Relaxed structures: Fm-3m KF(100) on F-43m GaP(100)

2 cells of KF(100) on 2 of GaP(100), with [010] along [001]; the film is strained by +3.0% and +3.0% in the plane and −0.9% along its normal. The learned potential PET-MAD placed the film on the substrate, for up to three pairs of terminations. DFT then relaxed up to 6 Å on each side of the interface, with the rest of the substrate held and the rest of the film rigid, and the same atoms of each slab alone.

The interface (14 F, 14 Ga, 14 K and 14 P atoms), relaxed in r2SCAN+rVV10:
56
Lattice="3.8427 3.8427 0 -3.8427 3.8427 0 0 0 50.4" pbc="T T F"
Ga 1.922 1.923 7.538
P -1.916 3.591 7.668
P 1.925 4.096 7.668
Ga -3.838 3.842 9.115
Ga 0.003 3.841 9.116
P 0.007 1.92 10.5
P -0.002 5.763 10.499
Ga -1.92 1.922 11.847
Ga -1.917 5.763 11.855
P -1.921 3.843 13.208
P 1.921 3.843 13.208
Ga 0 0 14.567
Ga 0 3.843 14.567
P 0 1.921 15.925
P 0 5.764 15.925
Ga -1.921 1.921 17.284
Ga 1.921 1.921 17.284
P -1.921 3.843 18.642
P 1.921 3.843 18.642
Ga 0 3.839 19.999
Ga 0 7.682 20.006
P 0 1.922 21.362
P 0 5.755 21.361
Ga -1.92 5.755 22.727
Ga 1.921 5.755 22.727
P -2.158 3.834 24.162
P 2.159 3.834 24.162
Ga 0.001 3.824 24.684
F 0.001 3.794 26.741
K -1.925 5.715 27.037
K 1.928 5.715 27.037
F 0.002 7.624 27.381
K 0.002 3.78 29.714
F -1.92 5.7 29.728
F 1.925 5.7 29.728
K 0.003 7.62 29.809
F 0.002 3.775 32.366
K -1.919 5.697 32.366
K 1.924 5.697 32.366
F 0.002 7.618 32.366
K 0.002 3.775 34.981
F -1.919 5.697 34.981
F 1.924 5.697 34.981
K 0.002 7.618 34.981
F 0.002 3.775 37.596
K -1.919 5.697 37.596
K 1.924 5.697 37.596
F 0.002 7.618 37.596
K 0.012 3.783 40.216
F -1.92 5.699 40.229
F 1.923 5.699 40.229
K 0.012 7.626 40.216
F 0.002 3.773 42.814
K -1.919 5.696 42.834
K 1.924 5.696 42.834
F 0.002 7.616 42.814

The strained slab of Fm-3m KF(100) alone (14 F and 14 K atoms), relaxed in r2SCAN+rVV10:
28
Lattice="3.8427 3.8427 0 -3.8427 3.8427 0 0 0 28.8" pbc="T T F"
K -1.917 5.676 6.546
K 1.927 5.677 6.543
F 0.005 3.754 6.567
F 0.004 7.597 6.56
K 0.005 3.753 9.17
F -1.92 5.676 9.156
F 1.923 5.676 9.155
K 0.001 7.594 9.17
F 0.004 3.753 11.789
K -1.917 5.675 11.789
K 1.925 5.675 11.789
F 0.004 7.596 11.789
K 0.004 3.753 14.404
F -1.917 5.675 14.404
F 1.925 5.675 14.404
K 0.004 7.596 14.404
F 0.004 3.753 17.019
K -1.917 5.675 17.019
K 1.925 5.675 17.019
F 0.004 7.596 17.019
K 0.014 3.761 19.638
K 0.014 7.604 19.638
F -1.919 5.677 19.651
F 1.924 5.677 19.651
F 0.004 3.751 22.237
F 0.004 7.594 22.237
K -1.917 5.674 22.257
K 1.926 5.674 22.257

The interface (14 F, 14 Ga, 14 K and 14 P atoms), relaxed in r2SCAN+rVV10:
56
Lattice="3.8427 3.8427 0 -3.8427 3.8427 0 0 0 51.2" pbc="T T F"
P -1.919 3.831 6.552
Ga -3.376 3.841 8.245
Ga -0.467 3.842 8.249
P 0.002 1.92 9.527
P 0 5.765 9.527
Ga 1.923 1.947 10.907
Ga 1.922 5.737 10.906
P -1.922 3.842 12.249
P 1.921 3.842 12.276
Ga 0 0 13.616
Ga 0 3.843 13.616
P 0 1.921 14.974
P 0 5.764 14.974
Ga -1.921 1.921 16.333
Ga 1.921 1.921 16.333
P -1.921 3.843 17.691
P 1.921 3.843 17.691
Ga 0 0 19.05
Ga 0 3.843 19.05
P -0.001 1.921 20.415
P 0.003 5.764 20.403
Ga -1.904 5.762 21.764
Ga 1.905 5.762 21.774
P -1.914 3.846 23.149
P 1.927 3.834 23.149
Ga 0.007 0.476 24.431
Ga 0.007 3.353 24.433
P -0.048 1.912 26.125
F -0.036 0.092 28.925
K -1.981 2.006 28.917
K 1.908 2.006 28.915
F -0.036 3.92 28.924
K -0.028 0.088 31.522
F -1.955 2.004 31.519
F 1.896 2.005 31.519
K -0.029 3.921 31.52
F -0.031 0.084 34.138
K -1.953 2.005 34.138
K 1.89 2.005 34.138
F -0.031 3.927 34.138
K -0.031 0.084 36.753
F -1.953 2.005 36.753
F 1.89 2.005 36.753
K -0.031 3.927 36.753
F -0.031 0.084 39.368
K -1.953 2.005 39.368
K 1.89 2.005 39.368
F -0.031 3.927 39.368
K -0.021 0.092 41.988
F -1.954 2.008 42.001
F 1.889 2.008 42.001
K -0.021 3.935 41.988
F -0.031 0.082 44.586
K -1.952 2.005 44.606
K 1.89 2.005 44.606
F -0.031 3.925 44.586
